Relaxed structures: In0.1875Al0.125Ga0.6875As/Al0.75Ga0.25As0.8125P0.1875 on GaAs(001)

Each layer is strained to the substrate's lattice, and an alloy is one quasirandom cell.

A superlattice of the two layers (Al20As44Ga23In5P4), relaxed in r2SCAN:
96
Lattice="7.9917 0 0 0 7.9917 0 0 0 34.2252" pbc="T T T"
Ga 7.991 3.995 0.741
In 0.011 0 0.767
In 3.986 0 0.779
Ga 3.997 3.995 0.777
As 1.976 3.993 2.191
As 6.016 3.995 2.19
As 1.994 7.991 2.408
As 5.998 7.991 2.388
Ga 6.015 2.049 3.693
Ga 1.976 2.053 3.699
Ga 1.976 5.936 3.698
Ga 6.014 5.94 3.692
As 3.997 2.102 5.061
As 3.997 5.888 5.059
As 7.99 2.007 5.153
As 7.988 5.981 5.15
Ga 0 3.996 6.565
Ga 3.997 3.997 6.562
Al 0 7.988 6.584
In 3.995 7.99 6.573
As 1.999 3.986 7.971
As 5.994 3.994 7.969
As 6.086 -0.001 8.106
As 1.902 7.988 8.108
Al 1.984 2.04 9.448
Ga 6.008 2.049 9.448
Ga 1.984 5.936 9.443
Ga 6.007 5.941 9.444
As 3.995 2.09 10.833
As 3.998 5.904 10.835
As 0.002 2.107 10.865
As 7.99 5.887 10.866
In 4.003 0.001 12.365
In 7.985 0.001 12.372
Ga 3.998 3.997 12.356
Ga 7.989 3.997 12.387
As 2.004 3.997 13.802
As 5.987 3.998 13.808
As 2.001 0.001 13.98
As 5.991 0.001 14.003
Ga 2.001 2.04 15.291
Ga 5.99 2.05 15.31
Ga 5.99 5.943 15.311
Ga 2.001 5.953 15.293
As 0.01 2.032 16.715
As 3.986 2.026 16.719
As 0.008 5.961 16.717
As 3.987 5.968 16.721
Al 0.005 0.002 18.087
Al 3.992 0.003 18.102
Al 0.047 3.995 18.16
Ga 3.951 3.995 18.16
As 1.996 0 19.516
P 1.998 3.997 19.526
As 5.995 4 19.518
As 5.997 7.989 19.508
Al 2 2.047 20.887
Ga 5.993 2.007 20.924
Al 1.999 5.946 20.891
Al 5.992 5.988 20.928
As 0.011 2.021 22.323
As 3.986 2.021 22.324
As 0.007 5.969 22.321
As 3.988 5.971 22.323
Al 0.007 -0.001 23.691
Al 3.99 0 23.692
Al 3.999 3.996 23.776
Al 7.989 3.996 23.774
As 1.999 0.002 25.098
As 5.994 0.001 25.093
P 1.997 3.996 25.095
P 5.995 3.997 25.099
Al 1.996 2.043 26.454
Ga 5.994 2.048 26.471
Ga 5.994 5.946 26.47
Al 1.996 5.951 26.454
As 0.01 2.012 27.879
As 3.985 2.009 27.873
As 0.009 5.983 27.88
As 3.986 5.987 27.874
Al 0 0.003 29.28
Al 3.997 0.003 29.28
Al 0.042 3.996 29.297
Ga 3.958 3.997 29.292
P 2 3.998 30.65
As 2.001 0.001 30.704
As 5.992 0.001 30.705
As 5.994 4.005 30.65
Al 2.003 2.073 32.041
Al 2.002 5.921 32.047
Ga 5.99 2.036 32.086
Al 5.988 5.966 32.093
As 0.014 2.091 33.457
As 3.983 2.096 33.476
As 0.01 5.9 33.457
As 3.984 5.895 33.476
